Relaxed structures from a DFT study of the ligand transfer O* + CCl4 → O-CCl3* + Cl*, which hands Cl to a top Ga atom (originally bonded to 3 O) on bare β-Ga2O3(010)

They can include metastable forms and reference structures, such as a clean host or a free molecule. Learned potentials proposed many of the starting structures, and made any amorphous part.

A slab (CCl4Ga48O72), relaxed in r2SCAN+rVV10 with the first 40 atoms held:
125
Lattice="11.595 0 0 -2.9132 11.8541 0 0 0 25" pbc="T T F"
O 1.456 0.069 6.014
O 7.253 0.069 6.014
O 1.499 3.641 6.036
O 7.296 3.641 6.036
O 4.134 3.983 6
O 9.931 3.983 6
O -1.263 7.878 6.001
O 4.535 7.878 6.001
O 1.372 8.219 6.035
O 7.17 8.219 6.035
O 1.416 11.791 6.014
O 7.213 11.791 6.014
Ga 1.415 1.8 6.404
Ga 7.213 1.8 6.404
Ga -0.049 4.481 6.366
Ga 5.748 4.481 6.366
Ga 2.92 7.38 6.366
Ga 8.718 7.38 6.366
Ga 1.456 10.06 6.404
Ga 7.253 10.06 6.404
Ga 4.34 0.983 7.488
Ga 10.137 0.983 7.488
Ga 3.006 4.064 7.471
Ga 8.803 4.064 7.471
Ga -0.135 7.796 7.471
Ga 5.663 7.796 7.471
Ga -1.469 10.877 7.488
Ga 4.329 10.877 7.488
O 0.099 5.854 7.574
O 5.896 5.854 7.574
O 2.772 6.006 7.574
O 8.57 6.006 7.574
O 0.068 2.008 7.723
O 5.866 2.008 7.723
O 2.818 2.07 7.684
O 8.616 2.07 7.684
O 0.053 9.79 7.684
O 5.85 9.79 7.684
O 2.803 9.852 7.723
O 8.6 9.852 7.723
O 4.479 7.753 9.047
O 1.478 0.027 9.058
O 4.293 0.006 9.094
O 7.282 0 9.101
O 10.081 0.044 9.126
O 7.381 3.884 9.149
O 4.179 4.071 9.053
O 9.984 4.092 9.106
O -1.296 7.77 9.073
O 1.334 7.97 9.133
O 7.094 7.965 9.086
Ga 7.135 1.911 9.212
O 1.538 3.886 9.158
Ga 5.811 4.895 9.185
Ga 0.001 4.965 9.228
Ga 2.867 6.908 9.201
Ga 8.66 6.954 9.176
Ga 7.31 9.974 9.209
Ga 1.288 1.924 9.263
Ga 1.554 9.956 9.262
Ga 5.666 7.78 10.52
Ga -1.467 10.815 10.512
Ga 4.284 0.988 10.621
Ga 3.022 3.987 10.557
Ga 8.828 4.06 10.633
Ga -0.083 7.886 10.551
O 0.086 9.793 10.577
O 5.877 9.77 10.6
Ga 4.353 10.839 10.631
Ga 10.092 1.038 10.693
O 5.872 1.941 10.656
O 2.75 2.047 10.679
O 8.535 2.093 10.715
O 2.793 5.88 10.703
O 5.881 5.87 10.713
O 8.684 5.987 10.716
O 8.534 9.909 10.671
O 0.123 1.867 10.766
O 0.014 5.977 10.772
O 2.733 10.003 10.763
O 4.413 7.84 12.004
O 7.143 7.995 12.029
O 4.271 3.917 12.09
O -1.323 11.689 12.138
O 7.36 0.013 12.164
Ga 7.031 1.9 12.151
O 1.464 3.789 12.205
O 9.991 4.017 12.198
Ga 8.73 7.059 12.234
O 1.44 8.043 12.163
O -1.38 8.215 12.202
Ga 7.237 9.917 12.165
O 7.066 11.805 12.161
O 4.282 0.075 12.256
O 7.388 3.859 12.297
Ga 5.812 4.932 12.344
Ga 2.902 6.85 12.3
Ga 1.259 1.796 12.367
Ga -0.006 4.931 12.356
Ga 1.8 10.02 12.475
Ga -1.41 10.175 13.207
Ga 2.918 4.082 13.421
Ga 5.72 7.725 13.355
Ga 4.45 1.436 13.489
Ga 0.071 7.749 13.452
Ga 8.769 4.455 13.574
O 5.881 9.538 13.6
Ga 4.543 10.806 13.703
Ga 10.717 0.24 13.844
O 0.155 1.657 13.82
O 6.107 1.921 13.751
O 2.889 2.254 13.808
O 2.815 5.82 13.777
O -0.061 6.028 13.789
O 5.764 6.006 13.789
O 8.621 6.205 13.775
O 8.469 10.286 13.755
O 0.165 9.575 13.852
O 2.936 10.086 13.895
O 9.046 3.292 14.935
Cl 8.788 0.226 15.113
C 8.965 3.499 16.227
Cl 9.221 5.218 16.713
Cl 7.346 2.998 16.889
Cl 10.231 2.518 17.08

A slab (CCl4Ga48O72), relaxed in r2SCAN+rVV10 with the first 40 atoms held:
125
Lattice="11.595 0 0 -2.9132 11.8541 0 0 0 25" pbc="T T F"
O 1.456 0.069 6.014
O 7.253 0.069 6.014
O 1.499 3.641 6.036
O 7.296 3.641 6.036
O 4.134 3.983 6
O 9.931 3.983 6
O -1.263 7.878 6.001
O 4.535 7.878 6.001
O 1.372 8.219 6.035
O 7.17 8.219 6.035
O 1.416 11.791 6.014
O 7.213 11.791 6.014
Ga 1.415 1.8 6.404
Ga 7.213 1.8 6.404
Ga -0.049 4.481 6.366
Ga 5.748 4.481 6.366
Ga 2.92 7.38 6.366
Ga 8.718 7.38 6.366
Ga 1.456 10.06 6.404
Ga 7.253 10.06 6.404
Ga 4.34 0.983 7.488
Ga 10.137 0.983 7.488
Ga 3.006 4.064 7.471
Ga 8.803 4.064 7.471
Ga -0.135 7.796 7.471
Ga 5.663 7.796 7.471
Ga -1.469 10.877 7.488
Ga 4.329 10.877 7.488
O 0.099 5.854 7.574
O 5.896 5.854 7.574
O 2.772 6.006 7.574
O 8.57 6.006 7.574
O 0.068 2.008 7.723
O 5.866 2.008 7.723
O 2.818 2.07 7.684
O 8.616 2.07 7.684
O 0.053 9.79 7.684
O 5.85 9.79 7.684
O 2.803 9.852 7.723
O 8.6 9.852 7.723
O 4.48 7.753 9.046
O 1.478 0.029 9.056
O 4.292 0.006 9.094
O 7.283 0.001 9.1
O 10.081 0.043 9.124
O 4.179 4.071 9.053
O 9.984 4.093 9.108
O -1.296 7.767 9.073
O 1.334 7.969 9.134
O 7.095 7.963 9.086
Ga 7.135 1.913 9.212
O 1.539 3.887 9.158
O 7.381 3.885 9.151
Ga 5.811 4.895 9.186
Ga 0.001 4.965 9.228
Ga 2.867 6.909 9.2
Ga 8.661 6.95 9.18
Ga 7.311 9.973 9.207
Ga 1.289 1.925 9.262
Ga 1.553 9.956 9.262
Ga 5.667 7.779 10.518
Ga -1.468 10.815 10.51
Ga 4.283 0.986 10.623
Ga 3.022 3.988 10.559
Ga 8.829 4.06 10.638
Ga -0.084 7.885 10.551
O 0.083 9.792 10.575
O 5.878 9.769 10.596
Ga 4.354 10.837 10.627
Ga 10.093 1.042 10.686
O 5.87 1.942 10.656
O 2.749 2.047 10.682
O 8.535 2.096 10.714
O 2.796 5.881 10.703
O 5.882 5.87 10.715
O 8.686 5.986 10.723
O 8.536 9.905 10.667
O 0.124 1.871 10.763
O 0.013 5.975 10.774
O 2.731 10.008 10.763
O 4.408 7.855 11.996
O 7.143 7.996 12.032
O 4.273 3.918 12.092
O -1.324 11.688 12.136
O 7.071 11.803 12.149
O 7.364 0.016 12.156
Ga 7.027 1.9 12.15
O 1.467 3.791 12.202
O 9.991 4.006 12.21
Ga 8.729 7.054 12.247
O 1.442 8.046 12.162
O -1.382 8.216 12.207
Ga 7.241 9.917 12.159
O 4.282 0.076 12.259
O 7.386 3.855 12.306
Ga 5.814 4.936 12.349
Ga 2.906 6.853 12.299
Ga 1.266 1.799 12.361
Ga -0.007 4.928 12.359
Ga 1.804 10.022 12.479
Ga -1.405 10.168 13.2
Ga 2.92 4.086 13.421
Ga 5.713 7.74 13.351
Ga 4.451 1.437 13.493
Ga 0.076 7.75 13.452
Ga 8.769 4.438 13.587
O 5.885 9.551 13.6
O 8.474 10.285 13.75
Ga 4.547 10.818 13.698
Ga 10.731 0.238 13.826
O 0.159 1.662 13.813
O 6.113 1.906 13.758
O 2.892 2.258 13.809
O 2.802 5.824 13.775
O -0.066 6.03 13.786
O 5.73 6.023 13.781
O 8.608 6.191 13.779
O 0.171 9.576 13.85
O 2.943 10.095 13.897
Cl 8.797 0.278 15.08
O 9.041 3.381 15.051
C 8.736 3.848 16.244
Cl 7.013 4.432 16.31
Cl 9.79 5.241 16.741
Cl 8.94 2.573 17.493

A slab (CCl4Ga48O72), relaxed in r2SCAN+rVV10 with the first 40 atoms held:
125
Lattice="11.595 0 0 -2.9132 11.8541 0 0 0 25" pbc="T T F"
O 1.456 0.069 6.014
O 7.253 0.069 6.014
O 1.499 3.641 6.036
O 7.296 3.641 6.036
O 4.134 3.983 6
O 9.931 3.983 6
O -1.263 7.878 6.001
O 4.535 7.878 6.001
O 1.372 8.219 6.035
O 7.17 8.219 6.035
O 1.416 11.791 6.014
O 7.213 11.791 6.014
Ga 1.415 1.8 6.404
Ga 7.213 1.8 6.404
Ga -0.049 4.481 6.366
Ga 5.748 4.481 6.366
Ga 2.92 7.38 6.366
Ga 8.718 7.38 6.366
Ga 1.456 10.06 6.404
Ga 7.253 10.06 6.404
Ga 4.34 0.983 7.488
Ga 10.137 0.983 7.488
Ga 3.006 4.064 7.471
Ga 8.803 4.064 7.471
Ga -0.135 7.796 7.471
Ga 5.663 7.796 7.471
Ga -1.469 10.877 7.488
Ga 4.329 10.877 7.488
O 0.099 5.854 7.574
O 5.896 5.854 7.574
O 2.772 6.006 7.574
O 8.57 6.006 7.574
O 0.068 2.008 7.723
O 5.866 2.008 7.723
O 2.818 2.07 7.684
O 8.616 2.07 7.684
O 0.053 9.79 7.684
O 5.85 9.79 7.684
O 2.803 9.852 7.723
O 8.6 9.852 7.723
O 9.986 4.108 9.046
O 1.493 0 9.094
O 10.097 0.005 9.1
O 1.537 3.891 9.134
O 7.371 3.898 9.086
O 4.167 4.093 9.074
O -1.308 7.79 9.053
O 4.482 7.768 9.109
O 1.394 11.832 9.057
O 4.385 11.817 9.124
Ga 7.155 1.887 9.207
Ga 5.806 4.91 9.18
Ga 0.004 4.952 9.2
Ga 2.87 6.895 9.228
Ga 8.655 6.965 9.186
O 1.332 7.973 9.158
O 7.085 7.975 9.151
Ga 7.331 9.948 9.213
Ga 1.319 1.904 9.262
Ga 1.582 9.935 9.262
Ga 4.339 1.045 10.511
Ga 8.8 4.081 10.518
Ga 10.113 1.023 10.627
O 2.788 2.068 10.576
O 8.589 2.091 10.596
Ga 2.954 3.976 10.552
Ga 5.637 7.8 10.638
Ga -0.152 7.873 10.558
Ga -1.412 10.874 10.622
O 5.931 1.955 10.667
O 5.781 5.875 10.723
O 0.076 5.98 10.702
O 8.585 5.99 10.715
O 0.122 9.813 10.681
O 5.932 9.765 10.714
O 8.597 9.918 10.656
Ga 4.374 10.818 10.686
O 0.14 1.853 10.763
O 2.859 5.886 10.774
O 2.747 9.991 10.764
O 7.325 3.865 12.031
O 10.059 4.006 11.996
O 7.396 0.057 12.149
O 4.197 0.173 12.138
O -1.401 7.942 12.092
Ga 7.227 1.944 12.159
O 4.255 3.644 12.208
O 1.431 3.815 12.161
Ga 5.738 4.807 12.247
O 4.477 7.854 12.21
O 1.406 8.07 12.203
Ga 7.442 9.96 12.151
O 7.104 11.844 12.156
Ga -0.033 5.008 12.298
Ga 8.653 6.925 12.35
O 7.081 8.007 12.307
O -1.41 11.784 12.257
Ga 2.88 6.932 12.359
Ga 1.608 10.062 12.364
Ga 1.069 1.838 12.478
Ga 4.279 1.694 13.2
Ga 8.755 4.121 13.351
Ga -0.047 7.775 13.421
Ga 2.796 4.111 13.453
Ga -1.577 10.425 13.493
O 8.584 2.31 13.6
Ga 5.699 7.423 13.588
Ga 9.921 1.043 13.697
O 5.995 1.576 13.75
O 5.86 5.67 13.779
O 2.938 5.83 13.786
O 8.737 5.838 13.782
O 0.071 6.037 13.775
O -0.018 9.603 13.808
O 8.357 9.955 13.759
O 2.716 10.199 13.815
Ga 3.738 11.623 13.826
O -0.069 1.766 13.895
O 2.702 2.284 13.85
O 5.423 8.479 15.051
Cl 5.673 11.584 15.08
C 5.73 8.015 16.244
Cl 7.458 7.446 16.313
Cl 4.687 6.613 16.74
Cl 5.513 9.289 17.492
